Relaxed structures: I4/mmm In(101) on P4/mbm Ta3B2(110)

6 cells of In(101) on 2 of Ta3B2(110), with [010] along [001]; the film is strained by +0.9% and −0.8% in the plane and +0.1% along its normal. The learned potential PET-MAD placed the film on the substrate, for up to three pairs of terminations. DFT then relaxed up to 6 Å on each side of the interface, with the rest of the substrate held and the rest of the film rigid, and the same atoms of each slab alone.

The interface (B24In30Ta36), relaxed in r2SCAN+rVV10:
90
Lattice="3.2802 0 0 0 17.4489 0 0 0 38.4" pbc="T T F"
B 0.002 2.179 6.738
B 0.002 10.904 6.738
Ta 1.641 0.662 7.365
Ta 1.638 3.697 7.365
Ta 1.641 9.387 7.365
Ta 1.638 12.421 7.365
B 3.28 5.609 7.559
B 3.28 7.479 7.562
B 3.28 14.334 7.559
B 3.28 16.204 7.562
B 3.279 2.179 8.461
B 3.279 10.904 8.461
Ta 1.64 6.543 8.897
Ta 1.64 15.267 8.897
Ta 0.001 0.013 9.582
Ta 0 4.348 9.582
Ta 0.001 8.738 9.582
Ta 0 13.073 9.582
Ta 1.64 2.181 10.234
Ta 1.64 10.906 10.234
B 3.28 6.544 10.831
B 3.28 15.268 10.831
B 0 1.234 11.772
B 0 3.129 11.772
Ta 1.64 4.996 11.772
Ta 1.64 8.091 11.772
B 0 9.958 11.772
B 0 11.853 11.772
Ta 1.64 13.72 11.772
Ta 1.64 16.815 11.772
B 0 6.543 12.719
B 0 15.268 12.719
Ta 1.64 2.181 13.319
Ta 1.64 10.906 13.319
Ta 3.279 0.003 13.96
Ta 3.278 4.358 13.963
Ta 3.28 8.728 13.96
Ta 0 13.082 13.963
Ta 1.638 6.541 14.552
Ta 1.64 15.266 14.552
B 3.277 2.188 15.215
B 0 10.912 15.215
Ta 1.637 0.635 16.15
B 3.276 5.56 16.127
B 3.276 7.522 16.121
Ta 1.639 9.36 16.149
B 0.001 14.285 16.127
B 0 16.246 16.121
Ta 1.635 3.73 16.166
Ta 1.641 12.455 16.166
B 3.274 2.183 17.114
B 0.001 10.908 17.113
Ta 1.634 6.54 17.49
Ta 1.641 15.264 17.49
Ta 3.279 8.637 18.424
Ta 3.275 17.362 18.424
Ta 3.268 4.451 18.475
Ta 0.005 13.175 18.474
Ta 1.629 2.175 18.803
Ta 1.643 10.899 18.802
In 1.664 6.926 20.371
In 1.596 15.649 20.371
In 3.274 1.185 21.116
In 1.603 4.007 21.081
In 0.001 9.91 21.116
In 1.657 12.731 21.077
In 1.708 6.804 23.392
In 1.46 15.539 23.386
In 0.039 4 23.745
In 3.183 12.742 23.739
In 2.825 0.885 23.93
In 0.321 9.607 23.943
In 2.369 2.805 26.468
In 0.729 5.713 26.468
In 2.369 8.621 26.468
In 0.729 11.529 26.468
In 2.369 14.437 26.468
In 0.729 17.345 26.468
In 0.733 1.803 29.099
In 2.373 4.711 29.099
In 0.733 7.619 29.099
In 2.373 10.527 29.099
In 0.733 13.435 29.099
In 2.373 16.343 29.099
In 2.377 0.811 31.804
In 0.737 3.719 31.804
In 2.377 6.627 31.804
In 0.737 9.535 31.804
In 2.377 12.443 31.804
In 0.737 15.351 31.804

The strained slab of I4/mmm In(101) alone (In30), relaxed in r2SCAN+rVV10:
30
Lattice="3.2802 0 0 0 17.4489 0 0 0 24" pbc="T T F"
In 0.736 1.974 6.678
In 2.354 4.88 6.676
In 0.715 7.79 6.684
In 2.366 10.701 6.685
In 0.711 13.609 6.679
In 2.363 16.52 6.684
In 2.376 0.957 9.376
In 0.728 3.86 9.374
In 2.353 6.765 9.376
In 0.723 9.675 9.376
In 2.357 12.587 9.376
In 0.722 15.493 9.375
In 2.365 2.866 11.988
In 0.725 5.774 11.988
In 2.365 8.682 11.988
In 0.725 11.59 11.988
In 2.365 14.498 11.988
In 0.725 17.406 11.988
In 0.728 1.863 14.619
In 2.368 4.772 14.619
In 0.728 7.68 14.619
In 2.368 10.588 14.619
In 0.728 13.496 14.619
In 2.368 16.404 14.619
In 2.373 0.871 17.324
In 0.733 3.78 17.324
In 2.373 6.688 17.324
In 0.733 9.596 17.324
In 2.373 12.504 17.324
In 0.733 15.412 17.324

The interface (B24In30Ta36), relaxed in r2SCAN+rVV10:
90
Lattice="3.2802 0 0 0 17.4489 0 0 0 38.4" pbc="T T F"
Ta 3.278 4.315 6.68
Ta 3.278 13.039 6.68
Ta 1.636 6.47 7.357
Ta 1.636 15.194 7.357
B 0.001 2.276 8.002
B 0.001 11.001 8.002
Ta 1.642 0.719 8.676
Ta 1.642 9.444 8.676
Ta 1.641 3.757 8.8
B 3.278 5.585 8.759
B 3.279 7.486 8.77
Ta 1.641 12.482 8.8
B 3.278 14.309 8.759
B 3.279 16.211 8.77
B 3.279 2.16 9.766
B 3.279 10.885 9.766
Ta 1.639 6.538 10.303
Ta 1.639 15.263 10.303
Ta 0.001 0.003 10.885
Ta 0.001 8.727 10.885
Ta 0 4.367 10.956
Ta 0 13.092 10.956
Ta 1.639 2.171 11.577
Ta 1.639 10.896 11.577
B 0 6.543 12.163
B 0 15.268 12.163
B 0 1.234 13.111
B 0 3.129 13.111
Ta 1.64 4.996 13.111
Ta 1.64 8.091 13.111
B 0 9.958 13.111
B 0 11.853 13.111
Ta 1.64 13.72 13.111
Ta 1.64 16.815 13.111
B 0 6.55 14.043
B 0.001 15.274 14.042
Ta 1.64 2.179 14.659
Ta 1.641 10.903 14.658
Ta 0 0.01 15.32
Ta 0 4.362 15.29
Ta 0 8.735 15.322
Ta 0.001 13.086 15.289
Ta 1.64 6.54 15.888
Ta 1.642 15.265 15.885
B 0 2.182 16.501
B 0.001 10.906 16.501
B 3.279 7.473 17.4
B 0.003 16.196 17.396
Ta 1.641 0.681 17.518
Ta 1.639 3.758 17.487
B 3.279 5.602 17.464
Ta 1.64 9.406 17.52
Ta 1.643 12.483 17.485
B 0.003 14.326 17.46
B 0 2.245 18.3
B 0.002 10.973 18.3
Ta 1.638 6.579 18.846
Ta 1.644 15.303 18.839
Ta 3.275 4.546 19.712
Ta 0.009 13.277 19.711
In 1.64 2.299 20.317
In 0.002 8.524 20.277
In 1.643 11.029 20.314
In 0 17.24 20.274
In 1.611 5.834 21.822
In 1.677 14.534 21.831
In 0.064 1.307 22.904
In 3.209 10.084 22.909
In 3.166 4.066 23.698
In 0.17 12.816 23.806
In 1.491 7.74 23.963
In 1.78 16.413 23.994
In 2.285 0.614 26.519
In 0.645 3.522 26.519
In 2.285 6.43 26.519
In 0.645 9.338 26.519
In 2.285 12.247 26.519
In 0.645 15.155 26.519
In 2.288 2.52 29.149
In 0.648 5.428 29.149
In 2.288 8.336 29.149
In 0.648 11.245 29.149
In 2.288 14.153 29.149
In 0.648 17.061 29.149
In 0.653 1.528 31.855
In 2.293 4.436 31.855
In 0.653 7.344 31.855
In 2.293 10.252 31.855
In 0.653 13.161 31.855
In 2.293 16.069 31.855

The interface (B24In30Ta36), relaxed in r2SCAN+rVV10:
90
Lattice="3.2802 0 0 0 17.4489 0 0 0 38.4" pbc="T T F"
Ta 1.639 2.186 6.959
Ta 1.639 10.91 6.959
Ta 3.279 0 7.326
Ta 3.279 4.37 7.327
Ta 3.279 8.724 7.326
Ta 3.279 13.094 7.327
Ta 1.639 6.544 8.155
Ta 1.639 15.268 8.155
B 3.279 2.182 8.66
B 3.279 10.906 8.66
Ta 1.64 0.629 9.595
Ta 1.64 3.734 9.598
B 3.279 5.582 9.584
B 3.279 7.502 9.584
Ta 1.64 9.353 9.595
Ta 1.64 12.458 9.598
B 3.279 14.307 9.584
B 3.279 16.226 9.584
B 3.279 2.181 10.548
B 3.279 10.905 10.548
Ta 1.639 6.543 11.167
Ta 1.639 15.268 11.167
Ta 0.001 -0.001 11.774
Ta 0 4.364 11.775
Ta 0.001 8.723 11.774
Ta 0 13.088 11.775
Ta 1.64 2.181 12.411
Ta 1.64 10.906 12.411
B 0 6.543 13.011
B 0 15.268 13.011
B 3.28 1.233 13.955
B 3.28 3.129 13.955
Ta 1.64 5.002 13.96
Ta 1.641 8.084 13.959
B 0.001 9.957 13.954
B 0.001 11.853 13.955
Ta 1.641 13.726 13.96
Ta 1.64 16.808 13.959
B 0 6.543 14.898
B 0.001 15.267 14.898
Ta 1.639 2.18 15.524
Ta 1.642 10.905 15.524
Ta 3.279 0.01 16.138
Ta 3.279 4.35 16.139
Ta 0.002 8.734 16.138
Ta 0.003 13.075 16.139
Ta 1.64 6.541 16.779
Ta 1.642 15.266 16.779
B 3.279 2.18 17.323
B 0.003 10.904 17.322
B 3.279 5.617 18.197
B 0.002 7.465 18.197
B 0.003 14.342 18.198
B 0 16.191 18.197
Ta 1.638 0.659 18.335
Ta 1.637 3.699 18.339
Ta 1.644 9.383 18.334
Ta 1.645 12.423 18.339
B 3.272 2.179 19.074
B 0.01 10.903 19.072
In 1.641 6.544 19.947
In 1.642 15.268 19.948
In 0.029 0.504 20.909
In 0.002 3.862 20.917
In 3.253 9.233 20.912
In 3.279 12.583 20.917
In 0.882 2.239 23.479
In 2.566 5.255 23.475
In 0.889 8.011 23.481
In 2.473 10.969 23.491
In 0.816 13.979 23.455
In 2.488 16.738 23.501
In 2.503 1.373 26.167
In 0.863 4.281 26.167
In 2.503 7.189 26.167
In 0.863 10.097 26.167
In 2.503 13.005 26.167
In 0.863 15.913 26.167
In 0.866 0.371 28.797
In 2.506 3.279 28.797
In 0.866 6.187 28.797
In 2.506 9.095 28.797
In 0.866 12.003 28.797
In 2.506 14.911 28.797
In 0.871 2.287 31.503
In 2.511 5.195 31.503
In 0.871 8.103 31.503
In 2.511 11.011 31.503
In 0.871 13.919 31.503
In 2.511 16.827 31.503
